Relaxed structures from a DFT study of an interstitial O2 molecule in amorphous InGaZnO4 of low density (5.53 g/cm³)

They can include metastable forms and reference structures, such as a clean host or a free molecule. Learned potentials proposed many of the starting structures, and made any amorphous part.

A periodic cell (Ga24In24O98Zn24, net moment 2 μB), relaxed in r2SCAN:
170
Lattice="13.1141 0 0 0 13.1141 0 0 0 13.1141" pbc="T T T"
Ga 7.245 3.454 0.05
Zn 6.45 7.48 0.007
O 5.462 3.053 0.336
In 9.406 6.33 0.405
O 11.812 9.862 0.422
O 11.959 0.446 0.533
O 11.462 6.049 0.481
O 7.819 1.708 0.62
Zn 0.626 10.092 0.644
O 2.092 2.299 0.749
O 3.514 5.34 0.678
Zn 1.89 4.202 0.888
O 6.035 12.226 0.913
O 6.539 9.248 1.011
O 8.16 4.668 1.097
O 3.755 8.317 1.066
Ga 4.755 9.927 1.075
In 7.706 11.037 1.116
O 2.244 12.319 1.333
O 6.097 6.53 1.719
Ga 4.273 6.695 1.685
Ga 2.575 0.935 1.863
O 9.748 0.492 1.965
O 4.415 1.094 2.108
Zn 4.67 3.118 2.103
In 10.758 9.162 2.082
O 9.316 7.58 2.152
O 9.418 10.683 2.176
Ga 11.566 0.7 2.315
Zn 12.281 5.84 2.26
Ga 8.317 1.554 2.412
O 1.239 9.802 2.447
O 0.822 4.664 2.491
O 12.333 7.756 2.547
O 4.254 10.777 2.659
Ga 2.437 11.152 2.766
O 11.734 2.476 2.853
Ga 7.575 4.57 2.916
In 7.304 7.802 2.952
In 5.426 12.608 2.991
O 1.595 1.291 3.338
Zn 0.466 2.796 3.345
O 8.835 3.125 3.252
O 6.028 3.751 3.338
O 3.359 6.546 3.3
O 6.962 11.208 3.282
O 7.084 0.825 3.542
O 3.317 3.679 3.526
Ga 2.233 5.131 3.63
Ga 0.128 8.937 3.626
O 12.299 12.832 3.632
Ga 10.542 3.447 3.844
O 11.17 5.186 3.811
Zn 9.853 6.638 3.837
O 8.006 6.003 3.929
O 5.503 8.287 3.916
O 11.667 9.912 3.966
Zn 8.769 10.963 3.999
O 8.058 9.123 4.509
O 2.041 11.649 4.462
Ga 4.445 7.077 4.698
Ga 11.524 11.576 4.723
In 6.036 10.081 4.773
In 0.901 0.21 5.004
In 4.777 3.631 5.066
O 9.816 11.945 5.247
Ga 6.727 1.142 5.294
O 1.629 5.518 5.314
O 0.469 8.268 5.288
O 4.964 11.848 5.312
O 4.906 1.573 5.373
O 0.271 2.208 5.414
O 10.341 7.299 5.601
O 10.438 3.325 5.7
O 5.104 5.643 5.657
O 3.405 8.052 5.834
Zn 3.1 11.627 6.008
O 7.126 2.752 6.148
Ga 1.769 7.24 6.058
Zn 8.803 8.439 6.133
O 12.709 11.954 6.1
Zn 1.314 3.734 6.198
In 11.009 5.355 6.34
Zn 11.942 8.208 6.367
O 7.312 12.985 6.517
Zn 3.562 1.327 6.778
O 3.095 3.278 6.783
O 6.003 9.736 6.847
O 2.107 0.127 6.914
In 11.975 2.178 6.957
O 12.684 4.185 7.064
In 8.862 2.968 7.217
Zn 4.327 8.874 7.33
In 9.184 12.37 7.252
O 7.638 7.342 7.419
O 8.907 10.043 7.384
In 5.673 11.931 7.44
In 5.908 6.005 7.513
O 10.124 1.36 7.586
O 3.57 10.644 7.623
O 9.393 4.918 7.677
O 11.9 6.697 7.73
Ga 12.557 11.193 7.747
Zn 6.072 2.16 7.765
O 1.579 7.103 7.84
O 11.921 9.461 7.781
O 4.934 0.689 8.18
O 5.373 4.014 8.221
Zn 0.322 5.625 8.166
O 10.936 11.853 8.41
In 7.272 9.421 8.522
Ga 8.662 6.283 8.618
O 4.671 7.369 8.6
O 12.63 1.15 8.655
Zn 10.316 9.946 8.8
In 3.359 3.777 8.88
O 7.549 2.67 8.968
O 0.8 11.371 8.979
In 1.421 0.435 9.172
Zn 2.759 7.457 9.248
Ga 2.619 10.815 9.16
O 6.453 11.212 9.227
O 1.52 4.63 9.272
O 7.03 5.712 9.412
Zn 11.721 7.607 9.426
O 8.682 13.075 9.37
In 10.813 0.48 9.644
O 2.909 1.947 9.741
O 9.715 7.316 9.651
Ga 6.413 4.041 9.981
O 11.254 3.838 10.132
O 2.433 9.249 10.118
O 3.049 12.301 10.078
Zn 4.6 0.422 10.18
Zn 5.798 7.12 10.286
O 7.053 8.51 10.325
Ga 7.969 1.536 10.426
O 9.162 10.021 10.358
Zn 7.82 11.739 10.543
O 4.616 4.375 10.663
O 10.36 4.408 10.705
O 11.971 9.156 10.667
O 12.704 6.399 10.778
Ga 1.104 5.43 10.879
Zn 0.612 9.892 10.858
O 2.593 6.593 11.03
Ga 8.737 8.13 11.049
O 6.47 0.598 11.075
O 0.738 0.903 11.217
O 9.694 1.562 11.2
O 7.422 3.345 11.36
O 11.34 12.349 11.372
In 2.332 2.105 11.8
In 10.563 10.413 11.901
O 1.886 4.221 12.023
Ga 3.836 5.425 11.958
O 4.903 7.054 11.965
O 3.831 0.626 12.144
O 7.929 6.755 12.147
In 3.065 8.468 12.161
O 0.936 11.346 12.225
Ga 12.933 12.834 12.242
In 12.174 7.703 12.421
O 10.012 8.295 12.445
Zn 2.901 11.995 12.357
O 8.774 11.717 12.485
O 1.001 8.557 12.56
O 3.928 10.367 12.589
In 9.85 0.414 12.916
In 5.685 0.929 13.089

A periodic cell (Ga24In24O98Zn24, net moment 2 μB), relaxed in HSE06:
170
Lattice="13.1141 0 0 0 13.1141 0 0 0 13.1141" pbc="T T T"
Ga 7.3 3.435 0.051
O 5.537 2.992 0.385
In 9.398 6.347 0.411
O 11.793 9.882 0.426
O 11.92 0.458 0.514
O 11.444 6.071 0.454
O 7.924 1.712 0.601
O 3.542 5.327 0.65
O 2.125 2.293 0.742
Zn 0.604 10.097 0.651
Zn 1.909 4.193 0.872
O 6.104 12.306 0.923
O 6.506 9.294 0.959
O 8.166 4.675 1.104
O 3.732 8.29 1.053
Ga 4.721 9.892 1.075
In 7.7 11.033 1.097
O 2.226 12.33 1.336
O 6.106 6.575 1.71
Ga 4.283 6.679 1.668
Ga 2.559 0.936 1.879
O 9.746 0.444 1.988
Zn 4.71 3.053 2.143
In 10.748 9.155 2.067
O 4.383 1.071 2.166
Zn 12.283 5.842 2.223
O 9.309 7.576 2.16
O 9.381 10.636 2.166
Ga 11.557 0.687 2.308
Ga 8.337 1.529 2.414
O 0.84 4.666 2.473
O 12.325 7.763 2.526
O 1.234 9.811 2.454
O 4.245 10.793 2.627
Ga 2.429 11.162 2.763
O 11.711 2.456 2.864
Ga 7.593 4.546 2.925
In 7.313 7.768 2.991
In 5.443 12.601 2.962
O 1.559 1.303 3.332
Zn 0.437 2.805 3.328
O 8.839 3.104 3.253
O 3.388 6.519 3.288
O 6.947 11.2 3.289
O 6.028 3.777 3.363
O 7.073 0.839 3.534
O 3.319 3.673 3.544
Ga 2.241 5.125 3.62
Ga 0.113 8.935 3.611
O 12.299 12.823 3.619
O 11.167 5.174 3.734
Ga 10.539 3.455 3.848
Zn 9.87 6.617 3.841
O 8.019 5.982 3.931
O 5.513 8.288 3.923
O 11.658 9.914 3.942
Zn 8.765 10.942 3.988
O 2.055 11.684 4.45
O 8.05 9.107 4.519
Ga 4.451 7.073 4.689
Ga 11.526 11.573 4.707
In 6.037 10.08 4.776
In 0.891 0.217 4.996
In 4.762 3.651 5.072
O 9.819 11.926 5.239
Ga 6.747 1.156 5.289
O 1.633 5.516 5.298
O 0.459 8.253 5.265
O 4.968 11.836 5.334
O 4.941 1.621 5.434
O 0.255 2.204 5.428
O 10.345 7.262 5.62
O 10.441 3.377 5.709
O 5.102 5.649 5.67
O 3.401 8.045 5.808
Ga 1.768 7.239 6.035
Zn 3.094 11.642 6.013
Zn 8.797 8.411 6.138
O 12.713 11.944 6.078
O 7.18 2.742 6.154
Zn 1.311 3.734 6.19
In 10.994 5.356 6.41
Zn 11.954 8.197 6.377
O 7.324 12.981 6.497
Zn 3.556 1.339 6.797
O 3.086 3.286 6.801
O 5.995 9.724 6.839
O 2.099 0.139 6.901
In 11.985 2.191 6.974
O 12.687 4.188 7.083
In 8.878 2.975 7.239
In 9.191 12.38 7.225
Zn 4.309 8.877 7.309
O 7.627 7.306 7.418
O 8.899 10.028 7.381
In 5.686 11.942 7.423
In 5.886 6.004 7.527
O 10.138 1.376 7.567
O 3.545 10.632 7.621
Zn 6.074 2.174 7.743
O 11.914 6.701 7.744
Ga 12.55 11.196 7.727
O 9.409 4.902 7.751
O 1.589 7.118 7.815
O 11.91 9.474 7.767
O 4.946 0.688 8.176
O 5.362 4.019 8.23
Zn 0.347 5.636 8.16
O 10.929 11.867 8.375
In 7.262 9.425 8.497
Ga 8.638 6.277 8.643
O 4.656 7.373 8.592
O 12.62 1.154 8.666
Zn 10.309 9.965 8.787
In 3.358 3.764 8.889
O 7.539 2.676 8.969
O 0.788 11.384 8.958
In 1.403 0.432 9.181
Ga 2.597 10.814 9.15
O 6.459 11.213 9.195
O 1.559 4.672 9.274
Zn 2.741 7.46 9.252
O 8.687 13.08 9.336
O 7.008 5.711 9.423
Zn 11.707 7.59 9.446
In 10.808 0.465 9.636
O 2.882 1.948 9.739
O 9.704 7.313 9.654
Ga 6.409 4.039 9.987
O 2.411 9.255 10.12
O 3.024 12.301 10.064
Zn 4.584 0.409 10.161
Zn 5.796 7.153 10.271
O 7.075 8.516 10.291
Ga 7.972 1.533 10.405
O 11.354 3.801 10.401
O 9.173 10.035 10.363
Zn 7.844 11.73 10.507
O 4.614 4.364 10.674
O 11.963 9.156 10.67
O 12.719 6.408 10.785
O 10.437 4.375 10.895
Ga 1.106 5.425 10.889
Zn 0.598 9.902 10.872
O 2.588 6.599 11.047
Ga 8.748 8.147 11.045
O 6.477 0.599 11.055
O 0.738 0.9 11.224
O 9.689 1.533 11.181
O 11.346 12.337 11.341
O 7.419 3.342 11.36
In 2.322 2.095 11.799
Ga 3.858 5.454 11.941
O 4.902 7.08 11.949
In 10.564 10.425 11.904
O 1.851 4.198 12.018
O 3.838 0.627 12.128
O 7.939 6.791 12.157
In 3.034 8.474 12.161
O 0.914 11.359 12.233
Ga 12.907 12.842 12.234
In 12.162 7.712 12.408
O 10.016 8.313 12.443
Zn 2.883 12.001 12.372
O 8.79 11.724 12.491
O 0.981 8.563 12.566
O 3.892 10.359 12.601
In 9.813 0.435 12.927
In 5.702 0.931 13.036
Zn 6.45 7.519 13.111

A periodic cell (Ga24In24O98Zn24, charge -1, net moment 1 μB), relaxed in r2SCAN:
170
Lattice="13.1141 0 0 0 13.1141 0 0 0 13.1141" pbc="T T T"
Ga 7.237 3.446 0.073
O 5.451 3.046 0.358
In 9.416 6.313 0.385
O 11.826 9.858 0.411
O 11.997 0.427 0.542
O 11.473 6.047 0.479
O 7.796 1.696 0.645
Zn 0.641 10.072 0.63
O 2.128 2.299 0.74
O 3.497 5.36 0.653
Zn 1.893 4.199 0.872
O 6.032 12.202 0.925
O 3.764 8.323 1.045
O 6.549 9.244 1.002
O 8.165 4.661 1.105
Ga 4.768 9.938 1.056
In 7.72 11.032 1.121
O 2.243 12.317 1.32
O 6.097 6.534 1.689
Ga 4.276 6.701 1.667
Ga 2.585 0.929 1.858
O 9.774 0.5 1.958
O 4.425 1.071 2.122
Zn 4.687 3.092 2.132
O 9.319 7.583 2.123
In 10.772 9.154 2.066
O 9.429 10.67 2.184
Ga 11.592 0.701 2.317
Zn 12.286 5.83 2.261
Ga 8.328 1.539 2.421
O 1.254 9.787 2.434
O 0.838 4.657 2.492
O 12.348 7.746 2.537
O 4.254 10.77 2.643
O 11.757 2.48 2.847
Ga 2.442 11.147 2.753
Ga 7.596 4.558 2.929
In 7.302 7.806 2.926
In 5.436 12.587 3.023
O 1.606 1.282 3.334
O 8.852 3.113 3.252
O 3.382 6.537 3.292
O 6.977 11.182 3.285
Zn 0.483 2.791 3.369
O 6.05 3.738 3.358
O 3.34 3.67 3.542
O 7.103 0.804 3.554
Ga 2.256 5.123 3.625
Ga 0.14 8.928 3.618
O 12.314 12.841 3.645
O 11.153 5.184 3.802
Zn 9.848 6.66 3.817
Ga 10.556 3.429 3.853
O 8.007 6.017 3.904
O 5.506 8.283 3.909
O 11.694 9.921 3.932
Zn 8.784 10.924 4.014
O 8.065 9.091 4.523
O 2.044 11.642 4.45
Ga 4.462 7.064 4.701
Ga 11.545 11.567 4.721
In 6.062 10.062 4.787
In 0.914 0.205 5.014
In 4.797 3.632 5.091
O 9.838 11.922 5.235
Ga 6.782 1.129 5.315
O 1.664 5.517 5.31
O 0.473 8.259 5.282
O 4.962 11.832 5.284
O 4.952 1.576 5.394
O 0.294 2.2 5.423
O 10.368 7.352 5.549
O 10.479 3.295 5.7
O 5.144 5.645 5.663
O 3.415 8.04 5.834
Zn 3.109 11.604 5.995
Ga 1.776 7.237 6.058
O 12.732 11.923 6.102
O 7.213 2.693 6.193
Zn 1.322 3.74 6.201
Zn 8.79 8.395 6.17
In 10.945 5.364 6.285
Zn 11.947 8.199 6.374
O 7.323 12.901 6.477
Zn 3.59 1.314 6.778
O 3.107 3.265 6.768
O 2.132 0.114 6.908
O 6.007 9.742 6.855
In 11.973 2.198 6.963
O 12.682 4.214 7.013
O 9.012 5.117 7.175
In 9.207 12.365 7.241
In 8.928 3.016 7.322
Zn 4.352 8.847 7.336
O 8.907 10.066 7.381
In 5.689 11.912 7.436
O 10.131 1.285 7.513
In 6.045 6.003 7.49
O 7.654 7.423 7.53
O 3.57 10.619 7.607
O 11.821 6.664 7.729
Zn 6.09 2.163 7.758
O 1.533 7.125 7.837
O 11.934 9.445 7.793
Ga 12.556 11.184 7.761
O 4.959 0.676 8.179
O 5.389 4.03 8.198
Zn 0.279 5.627 8.153
O 10.95 11.846 8.438
In 7.292 9.399 8.546
O 12.646 1.155 8.646
O 4.685 7.329 8.578
Ga 8.783 6.131 8.686
Zn 10.305 9.932 8.788
In 3.381 3.787 8.858
O 7.511 2.664 9.006
O 0.815 11.366 8.98
O 10.295 3.595 9.114
Ga 2.632 10.806 9.148
In 1.436 0.434 9.163
O 1.534 4.645 9.232
Zn 2.773 7.427 9.216
O 6.456 11.202 9.23
O 7.059 5.702 9.436
Zn 11.7 7.603 9.423
O 8.685 13.101 9.378
In 10.806 0.524 9.626
O 9.694 7.427 9.59
O 2.915 1.954 9.721
O 9.921 4.683 9.76
Ga 6.422 4.037 9.987
O 2.448 9.233 10.1
O 3.07 12.294 10.063
Zn 4.639 0.395 10.177
Zn 5.827 7.122 10.253
O 7.02 8.566 10.405
O 9.161 10.049 10.361
Ga 7.976 1.549 10.46
Zn 7.832 11.746 10.532
O 4.615 4.349 10.662
O 11.986 9.154 10.668
O 12.705 6.391 10.753
Zn 0.628 9.88 10.84
Ga 1.103 5.416 10.851
O 2.595 6.58 11.007
Ga 8.729 8.143 11.041
O 6.487 0.573 11.099
O 0.772 0.887 11.217
O 9.699 1.559 11.233
O 7.403 3.331 11.389
O 11.352 12.361 11.37
In 2.359 2.106 11.785
Ga 3.845 5.43 11.937
O 4.91 7.05 11.936
In 10.578 10.414 11.887
O 1.865 4.207 12.007
O 3.847 0.619 12.135
O 7.943 6.742 12.133
In 3.082 8.462 12.136
O 0.951 11.331 12.212
Ga 12.952 12.824 12.233
Zn 2.909 11.992 12.337
In 12.181 7.691 12.401
O 10.022 8.291 12.428
O 1.015 8.539 12.547
O 8.797 11.709 12.505
O 3.938 10.367 12.568
In 9.888 0.393 12.916
In 5.692 0.915 13.107
Zn 6.459 7.484 13.089

A periodic cell (Ga24In24O98Zn24, charge -1, net moment 1 μB), relaxed in HSE06:
170
Lattice="13.1141 0 0 0 13.1141 0 0 0 13.1141" pbc="T T T"
Ga 7.293 3.423 0.076
O 5.528 2.979 0.411
In 9.41 6.328 0.386
O 11.804 9.876 0.419
O 11.964 0.439 0.527
O 11.457 6.063 0.461
O 7.903 1.695 0.625
O 3.524 5.34 0.624
Zn 0.616 10.071 0.638
O 2.172 2.291 0.737
Zn 1.903 4.187 0.857
O 6.099 12.281 0.944
O 3.74 8.291 1.037
O 6.521 9.282 0.968
O 8.172 4.667 1.11
Ga 4.735 9.895 1.064
In 7.715 11.03 1.112
O 2.233 12.325 1.326
O 6.105 6.573 1.679
Ga 4.285 6.678 1.651
Ga 2.574 0.928 1.877
O 9.777 0.456 1.984
O 9.313 7.579 2.126
In 10.764 9.148 2.058
O 4.395 1.047 2.193
Zn 4.726 3.025 2.176
Zn 12.285 5.831 2.238
O 9.393 10.623 2.183
Ga 11.587 0.693 2.313
Ga 8.35 1.517 2.423
O 1.25 9.793 2.442
O 0.853 4.657 2.479
O 12.335 7.751 2.53
O 4.248 10.781 2.618
Ga 2.436 11.154 2.752
O 11.736 2.466 2.855
Ga 7.61 4.538 2.935
In 7.31 7.779 2.957
In 5.453 12.581 3.005
O 1.569 1.288 3.327
O 8.858 3.098 3.251
O 3.411 6.505 3.28
O 6.965 11.178 3.296
Zn 0.456 2.797 3.362
O 6.048 3.765 3.385
O 7.096 0.822 3.548
O 3.339 3.661 3.563
Ga 2.263 5.115 3.617
Ga 0.127 8.927 3.609
O 12.313 12.838 3.639
O 11.155 5.175 3.763
Zn 9.862 6.645 3.819
Ga 10.554 3.434 3.862
O 8.018 6.001 3.901
O 5.513 8.281 3.914
O 11.689 9.925 3.914
Zn 8.781 10.904 4.011
O 2.058 11.671 4.441
O 8.052 9.077 4.529
Ga 4.467 7.059 4.692
Ga 11.548 11.566 4.71
In 6.058 10.06 4.787
In 0.908 0.209 5.008
In 4.78 3.653 5.099
O 9.844 11.905 5.234
Ga 6.808 1.146 5.312
O 1.665 5.515 5.295
O 0.469 8.248 5.265
O 4.968 11.828 5.3
O 0.285 2.195 5.436
O 4.993 1.628 5.461
O 10.371 7.327 5.561
O 10.495 3.325 5.709
O 5.14 5.652 5.676
O 3.411 8.028 5.811
Ga 1.774 7.234 6.04
Zn 3.107 11.62 6
O 12.737 11.915 6.087
O 7.275 2.681 6.205
Zn 1.323 3.738 6.197
Zn 8.784 8.374 6.173
In 10.948 5.366 6.323
Zn 11.956 8.195 6.381
O 7.338 12.903 6.463
Zn 3.589 1.325 6.801
O 3.102 3.274 6.789
O 5.994 9.739 6.844
O 2.129 0.126 6.896
In 11.985 2.208 6.977
O 12.688 4.212 7.03
O 9.038 5.113 7.212
In 9.217 12.383 7.223
In 8.95 3.025 7.348
Zn 4.332 8.852 7.317
O 8.896 10.056 7.379
In 5.708 11.924 7.415
O 10.149 1.305 7.51
In 6.01 6.007 7.51
O 7.626 7.402 7.528
O 3.54 10.605 7.605
Zn 6.1 2.175 7.737
O 11.841 6.667 7.731
Ga 12.551 11.187 7.746
O 1.546 7.129 7.818
O 11.925 9.457 7.785
O 4.974 0.673 8.178
O 5.379 4.035 8.211
Zn 0.3 5.632 8.153
O 10.945 11.859 8.407
In 7.279 9.398 8.516
O 4.669 7.339 8.578
O 12.643 1.158 8.658
Ga 8.758 6.137 8.7
Zn 10.295 9.95 8.777
In 3.379 3.773 8.871
O 7.506 2.672 9.01
O 0.804 11.376 8.966
Ga 2.612 10.803 9.142
In 1.422 0.43 9.176
O 10.281 3.62 9.161
O 1.569 4.678 9.239
Zn 2.753 7.427 9.228
O 6.461 11.201 9.197
O 7.04 5.704 9.443
Zn 11.689 7.588 9.432
O 8.694 13.106 9.352
In 10.808 0.509 9.625
O 9.682 7.435 9.577
O 2.892 1.954 9.724
O 9.901 4.693 9.788
Ga 6.421 4.035 9.992
O 2.428 9.238 10.107
O 3.05 12.29 10.053
Zn 4.631 0.374 10.162
Zn 5.831 7.156 10.242
Ga 7.985 1.547 10.443
O 7.042 8.58 10.375
O 9.174 10.064 10.371
Zn 7.85 11.739 10.495
O 4.615 4.345 10.674
O 11.98 9.15 10.672
O 12.713 6.388 10.755
Ga 1.099 5.401 10.864
Zn 0.613 9.892 10.854
O 2.586 6.578 11.032
Ga 8.741 8.162 11.033
O 6.504 0.564 11.082
O 0.776 0.879 11.227
O 9.7 1.533 11.22
O 11.358 12.35 11.346
O 7.396 3.321 11.391
In 2.353 2.092 11.789
Ga 3.872 5.463 11.921
O 4.908 7.081 11.922
In 10.58 10.424 11.893
O 1.808 4.172 12.009
O 3.862 0.616 12.122
O 7.952 6.779 12.14
In 3.049 8.466 12.14
O 0.931 11.339 12.225
Ga 12.93 12.829 12.229
In 12.17 7.69 12.383
O 10.03 8.298 12.42
Zn 2.896 11.996 12.36
O 8.817 11.711 12.523
O 0.993 8.539 12.555
O 3.907 10.354 12.588
In 9.854 0.412 12.931
In 5.719 0.913 13.057
Zn 6.46 7.52 13.081

A periodic cell (Ga24In24O98Zn24, charge -2), relaxed in r2SCAN:
170
Lattice="13.1141 0 0 0 13.1141 0 0 0 13.1141" pbc="T T T"
Ga 7.207 3.455 0.004
Zn 6.377 7.584 0.001
O 5.405 3.123 0.245
In 9.395 6.328 0.438
O 11.996 0.418 0.496
O 11.649 10.25 0.528
O 7.685 1.718 0.639
O 11.335 5.726 0.631
Zn 0.44 9.936 0.566
O 2.103 2.447 0.71
O 3.486 5.343 0.66
O 5.986 12.302 0.906
Zn 1.826 4.304 0.968
O 8.083 4.7 1.047
O 6.423 9.297 1.084
Ga 4.607 9.887 1.131
In 7.613 11.074 1.094
O 3.541 8.329 1.206
O 2.149 12.409 1.267
O 6.029 6.576 1.692
Ga 4.201 6.71 1.692
Ga 2.528 1.019 1.783
O 9.746 0.524 1.886
Zn 4.615 3.198 2.022
O 4.368 1.16 2.06
O 9.276 7.649 2.111
In 10.715 9.231 2.061
O 9.288 10.683 2.195
Ga 11.574 0.71 2.254
Zn 12.277 5.803 2.334
O 1.168 9.834 2.342
Ga 8.282 1.544 2.369
O 12.29 7.762 2.438
O 0.793 4.68 2.668
O 4.147 10.858 2.651
Ga 2.319 11.225 2.686
O 11.741 2.478 2.815
Ga 7.527 4.577 2.854
In 7.245 7.849 2.916
In 5.367 12.676 2.964
O 8.804 3.139 3.185
O 1.541 1.289 3.274
O 5.991 3.752 3.291
O 6.847 11.241 3.295
Zn 0.446 2.817 3.432
O 3.386 6.469 3.36
O 3.303 3.639 3.543
Ga 0.12 8.923 3.53
O 7.108 0.81 3.562
O 12.269 12.832 3.583
Ga 10.507 3.389 3.795
Ga 2.241 5.093 3.757
O 7.961 6.023 3.844
Zn 9.794 6.653 3.769
O 11.115 5.16 3.878
O 5.455 8.261 3.933
O 11.671 9.91 3.945
Zn 8.661 11.022 3.998
O 1.954 11.595 4.433
O 7.986 9.165 4.48
Ga 11.492 11.591 4.684
Ga 4.478 7 4.753
In 5.946 10.075 4.768
In 0.902 0.215 4.965
In 4.789 3.546 5.049
O 0.499 8.181 5.143
O 9.783 11.93 5.229
Ga 6.71 1.072 5.324
O 4.89 1.466 5.267
O 0.33 2.215 5.438
O 1.679 5.488 5.449
O 4.895 11.803 5.375
O 10.317 7.338 5.472
O 10.461 3.158 5.623
O 5.146 5.559 5.714
O 3.427 7.989 5.866
Zn 3.037 11.556 5.996
Ga 1.758 7.251 6.097
Zn 8.837 8.504 6.055
O 12.626 12.09 6.07
O 7.054 2.701 6.196
In 11.112 5.318 6.157
Zn 11.927 8.227 6.172
Zn 1.357 3.724 6.371
O 7.299 12.898 6.517
Zn 3.6 1.247 6.745
O 3.188 3.202 6.77
O 5.977 9.693 6.842
O 2.113 0.076 6.851
In 11.968 2.132 6.931
O 12.66 4.152 7.088
In 8.878 2.942 7.161
O 7.685 7.356 7.267
In 9.18 12.319 7.264
O 9.514 4.891 7.441
Zn 4.32 8.805 7.38
O 8.937 10.032 7.411
O 11.869 6.739 7.537
O 11.889 9.525 7.505
In 5.657 11.845 7.48
O 10.108 1.311 7.588
In 5.935 5.937 7.577
O 3.539 10.571 7.632
Ga 12.546 11.208 7.665
Zn 6.094 2.117 7.891
O 1.476 7.29 7.867
O 4.95 0.622 8.154
Zn 0.227 5.718 8.207
Ga 8.824 6.303 8.344
O 10.943 11.83 8.414
O 5.347 3.909 8.515
In 7.28 9.306 8.457
O 4.664 7.291 8.615
O 12.621 1.137 8.652
Zn 10.404 9.909 8.804
O 7.665 2.601 8.947
In 3.34 3.624 8.94
O 0.818 11.363 8.857
O 1.598 4.666 8.988
In 1.39 0.335 9.137
O 7.335 5.526 9.082
Ga 2.586 10.726 9.171
O 6.487 11.087 9.245
Zn 2.724 7.364 9.267
Zn 11.772 7.622 9.299
O 8.668 12.981 9.397
O 9.807 7.242 9.527
In 10.82 0.443 9.641
O 2.863 1.751 9.632
Ga 6.685 4.078 10.007
O 3.055 12.181 10.113
Zn 4.511 0.42 10.171
O 7.137 8.234 10.153
O 2.362 9.184 10.15
O 11.902 9.344 10.27
Ga 7.986 1.459 10.436
O 12.874 6.332 10.378
Zn 5.758 7.007 10.397
O 9.161 9.875 10.418
Zn 7.885 11.581 10.538
Ga 1.291 5.164 10.762
Zn 0.544 9.721 10.824
O 6.363 0.706 11.026
O 5.523 5.152 10.983
O 2.613 6.529 11.03
Ga 8.841 8.007 10.951
O 0.756 0.763 11.209
O 9.723 1.473 11.198
O 2.998 4.002 11.167
O 7.623 3.274 11.362
O 11.321 12.265 11.367
In 2.226 2.135 11.761
O 0.321 3.899 11.832
In 10.679 10.224 11.832
Ga 3.993 5.423 11.953
O 3.734 0.64 12.146
O 4.773 7.35 12.082
In 2.929 8.421 12.215
O 0.897 11.193 12.179
Ga 12.934 12.708 12.24
In 12.351 6.919 12.332
O 7.962 6.977 12.259
O 10.403 7.971 12.252
Zn 2.845 11.976 12.295
O 0.774 8.383 12.498
O 8.705 11.649 12.452
O 0.7 5.097 12.718
O 3.795 10.33 12.651
In 9.921 0.248 12.86
In 5.604 0.98 13.048
